Relaxed structures: C2/m TaSb2(20-1) on Fm-3m MgO(100)

3 cells of TaSb2(20-1) on 9 of MgO(100), with [1-32] along [011]; the film is strained by +3.4% and −4.3% in the plane and +0.6% along its normal. The learned potential PET-MAD placed the film on the substrate, for up to three pairs of terminations. DFT then relaxed up to 6 Å on each side of the interface, with the rest of the substrate held and the rest of the film rigid, and the same atoms of each slab alone.

The interface (81 Mg, 81 O, 36 Sb and 18 Ta atoms), relaxed in r2SCAN+rVV10:
216
Lattice="-8.8772 0 0 -2.9591 -8.8772 0 0 0 48" pbc="T T F"
O -10.359 -7.398 7.439
O -7.4 -7.398 7.439
O -4.441 -7.398 7.439
O -7.4 -4.439 7.439
O -4.441 -4.439 7.439
O -1.482 -4.439 7.439
O -7.4 -1.48 7.439
O -4.441 -1.48 7.439
O -1.482 -1.48 7.439
Mg -8.88 -5.918 7.455
Mg -5.921 -5.918 7.455
Mg -2.962 -5.918 7.455
Mg -8.88 -2.959 7.455
Mg -5.921 -2.959 7.455
Mg -2.962 -2.959 7.455
Mg -5.921 0 7.455
Mg -2.962 0 7.455
Mg -0.003 0 7.455
Mg -10.359 -7.398 9.543
Mg -7.4 -7.398 9.543
Mg -4.441 -7.398 9.543
Mg -7.4 -4.439 9.543
Mg -4.441 -4.439 9.543
Mg -1.482 -4.439 9.543
Mg -7.4 -1.48 9.543
Mg -4.441 -1.48 9.543
Mg -1.482 -1.48 9.543
O -8.88 -5.919 9.562
O -5.921 -5.919 9.562
O -2.962 -5.919 9.562
O -8.88 -2.96 9.562
O -5.921 -2.96 9.562
O -2.962 -2.96 9.562
O -5.921 -0.001 9.562
O -2.962 -0.001 9.562
O -0.003 -0.001 9.562
Mg -8.879 -5.918 11.637
Mg -5.92 -5.918 11.637
Mg -2.961 -5.918 11.637
Mg -8.879 -2.959 11.637
Mg -5.92 -2.959 11.637
Mg -2.961 -2.959 11.637
Mg -5.92 0 11.637
Mg -2.961 0 11.637
Mg -0.002 0 11.637
O -10.358 -7.398 11.655
O -7.4 -7.398 11.655
O -4.44 -7.398 11.655
O -7.4 -4.439 11.655
O -4.44 -4.439 11.655
O -1.481 -4.439 11.655
O -7.4 -1.48 11.655
O -4.44 -1.48 11.655
O -1.481 -1.48 11.655
Mg -10.357 -7.398 13.738
Mg -7.398 -7.398 13.738
Mg -4.439 -7.398 13.738
O -8.877 -5.918 13.738
O -5.918 -5.918 13.738
O -2.959 -5.918 13.738
Mg -7.398 -4.439 13.738
Mg -4.439 -4.439 13.738
Mg -1.48 -4.439 13.738
O -8.877 -2.959 13.738
O -5.918 -2.959 13.738
O -2.959 -2.959 13.738
Mg -7.398 -1.48 13.738
Mg -4.439 -1.48 13.738
Mg -1.48 -1.48 13.738
O -5.918 0 13.738
O -2.959 0 13.738
O 0 0 13.738
O -10.357 -7.398 15.83
O -7.398 -7.398 15.83
O -4.439 -7.398 15.83
Mg -8.877 -5.918 15.83
Mg -5.918 -5.918 15.83
Mg -2.959 -5.918 15.83
O -7.398 -4.439 15.83
O -4.439 -4.439 15.83
O -1.48 -4.439 15.83
Mg -8.877 -2.959 15.83
Mg -5.918 -2.959 15.83
Mg -2.959 -2.959 15.83
O -7.398 -1.48 15.83
O -4.439 -1.48 15.83
O -1.48 -1.48 15.83
Mg -5.918 0 15.83
Mg -2.959 0 15.83
Mg 0 0 15.83
Mg -10.357 -7.398 17.922
Mg -7.398 -7.398 17.922
Mg -4.439 -7.398 17.922
O -8.877 -5.918 17.922
O -5.918 -5.918 17.922
O -2.959 -5.918 17.922
Mg -7.398 -4.439 17.922
Mg -4.439 -4.439 17.922
Mg -1.48 -4.439 17.922
O -8.877 -2.959 17.922
O -5.918 -2.959 17.922
O -2.959 -2.959 17.922
Mg -7.398 -1.48 17.922
Mg -4.439 -1.48 17.922
Mg -1.48 -1.48 17.922
O -5.918 0 17.922
O -2.959 0 17.922
O 0 0 17.922
Mg -8.877 -8.876 20.02
Mg -5.918 -8.876 20.02
O -10.357 -7.397 20.024
O -7.398 -7.397 20.024
O -4.438 -7.397 20.024
Mg -8.877 -5.917 20.02
Mg -5.918 -5.917 20.02
Mg -2.959 -5.917 20.021
O -7.397 -4.437 20.024
O -4.439 -4.438 20.024
O -1.48 -4.437 20.024
Mg -8.877 -2.958 20.02
Mg -5.918 -2.958 20.02
Mg -2.959 -2.958 20.02
O -7.398 -1.479 20.024
O -4.439 -1.479 20.024
O -1.48 -1.479 20.023
Mg 0 0.001 20.02
O -8.877 -8.876 22.123
O -5.918 -8.876 22.12
Mg -10.359 -7.396 22.123
Mg -7.398 -7.395 22.123
Mg -4.436 -7.394 22.124
O -8.877 -5.915 22.12
O -5.918 -5.916 22.123
O -2.959 -5.916 22.124
Mg -7.396 -4.436 22.122
Mg -4.438 -4.439 22.123
Mg -1.481 -4.437 22.124
O -8.878 -2.956 22.122
O -5.918 -2.958 22.124
O -2.959 -2.956 22.122
Mg -7.397 -1.478 22.123
Mg -4.441 -1.477 22.122
Mg -1.48 -1.477 22.12
O -0.001 -0.001 22.123
Mg -11.833 -8.873 24.215
Mg -8.879 -8.874 24.217
Mg -5.92 -8.869 24.2
O -10.355 -7.394 24.233
O -7.398 -7.393 24.245
O -4.44 -7.402 24.236
Mg -8.878 -5.916 24.198
Mg -5.914 -5.917 24.216
Mg -2.961 -5.919 24.228
O -10.351 -4.429 24.241
O -7.399 -4.438 24.245
O -4.438 -4.436 24.239
Mg -8.878 -2.956 24.206
Mg -5.918 -2.958 24.215
Mg -2.96 -2.959 24.206
O -7.401 -1.483 24.241
O -4.436 -1.472 24.24
O -1.485 -1.478 24.255
Sb -9.334 -8.732 27.412
Sb -2.443 -5.802 27.39
Sb -4.41 -2.834 27.405
Sb -6.074 -6.314 27.485
Sb -8.032 -3.378 27.503
Sb -1.138 -0.415 27.463
Ta -8.728 -6.102 28.49
Ta -1.825 -3.164 28.462
Ta -3.779 -0.181 28.47
Ta -11.055 -7.798 29.524
Ta -4.154 -4.84 29.526
Ta -6.128 -1.879 29.514
Sb -4.896 -7.597 30.029
Sb -6.868 -4.636 30.043
Sb -8.853 -1.678 30.016
Sb -8.402 -8.084 30.543
Sb -10.382 -5.12 30.547
Sb -3.474 -2.161 30.535
Sb -10.95 -7.673 32.48
Sb -4.046 -4.714 32.48
Sb -6.019 -1.755 32.48
Sb -5.553 -8.15 32.805
Sb -7.526 -5.191 32.805
Sb -9.498 -2.232 32.805
Ta -8.264 -7.922 33.451
Ta -10.237 -4.963 33.451
Ta -3.333 -2.004 33.451
Ta -3.741 -6.722 34.602
Ta -5.714 -3.763 34.602
Ta -7.686 -0.804 34.602
Sb -6.447 -6.504 35.249
Sb -8.419 -3.545 35.249
Sb -1.515 -0.586 35.249
Sb -9.933 -6.971 35.575
Sb -3.029 -4.012 35.575
Sb -5.002 -1.053 35.575
Sb -3.597 -6.593 37.499
Sb -5.57 -3.634 37.499
Sb -7.542 -0.675 37.499
Sb -7.098 -7.087 37.943
Sb -9.07 -4.128 37.943
Sb -2.166 -1.169 37.943
Ta -9.815 -6.842 38.506
Ta -2.91 -3.883 38.506
Ta -4.883 -0.924 38.506
Ta -3.278 -8.598 39.531
Ta -5.251 -5.639 39.531
Ta -7.223 -2.68 39.531
Sb -5.98 -8.391 40.455
Sb -7.953 -5.432 40.455
Sb -1.048 -2.473 40.455
Sb -2.688 -5.926 40.707
Sb -4.661 -2.966 40.707
Sb -6.633 -0.007 40.707

The strained slab of C2/m TaSb2(20-1) alone (36 Sb and 18 Ta atoms), relaxed in r2SCAN+rVV10:
54
Lattice="-8.8772 0 0 -2.9591 -8.8772 0 0 0 26.88" pbc="T T F"
Sb -9.345 -8.755 6.782
Sb -2.441 -5.796 6.782
Sb -4.414 -2.836 6.782
Sb -6.047 -6.337 6.913
Sb -8.02 -3.378 6.913
Sb -1.115 -0.419 6.913
Ta -8.73 -6.112 7.89
Ta -1.825 -3.153 7.89
Ta -3.798 -0.194 7.89
Ta -11.049 -7.801 8.935
Ta -4.145 -4.842 8.935
Ta -6.118 -1.883 8.934
Sb -4.899 -7.603 9.443
Sb -6.871 -4.644 9.443
Sb -8.844 -1.685 9.443
Sb -8.402 -8.085 9.957
Sb -10.375 -5.126 9.957
Sb -3.47 -2.167 9.957
Sb -10.951 -7.684 11.893
Sb -4.047 -4.725 11.893
Sb -6.019 -1.766 11.893
Sb -5.554 -8.161 12.218
Sb -7.527 -5.202 12.218
Sb -9.499 -2.243 12.218
Ta -8.265 -7.932 12.864
Ta -10.238 -4.973 12.864
Ta -3.334 -2.014 12.864
Ta -3.742 -6.733 14.015
Ta -5.715 -3.774 14.015
Ta -7.687 -0.815 14.015
Sb -6.448 -6.515 14.662
Sb -8.42 -3.556 14.662
Sb -1.516 -0.597 14.662
Sb -9.934 -6.982 14.988
Sb -3.03 -4.023 14.988
Sb -5.003 -1.064 14.988
Sb -3.598 -6.604 16.912
Sb -5.571 -3.645 16.912
Sb -7.543 -0.686 16.912
Sb -7.099 -7.098 17.356
Sb -9.071 -4.139 17.356
Sb -2.167 -1.18 17.356
Ta -9.816 -6.852 17.919
Ta -2.911 -3.893 17.919
Ta -4.884 -0.934 17.919
Ta -3.279 -8.609 18.944
Ta -5.252 -5.65 18.944
Ta -7.224 -2.691 18.944
Sb -5.981 -8.402 19.868
Sb -7.954 -5.443 19.868
Sb -1.049 -2.484 19.868
Sb -2.689 -5.936 20.12
Sb -4.662 -2.977 20.12
Sb -6.634 -0.018 20.12
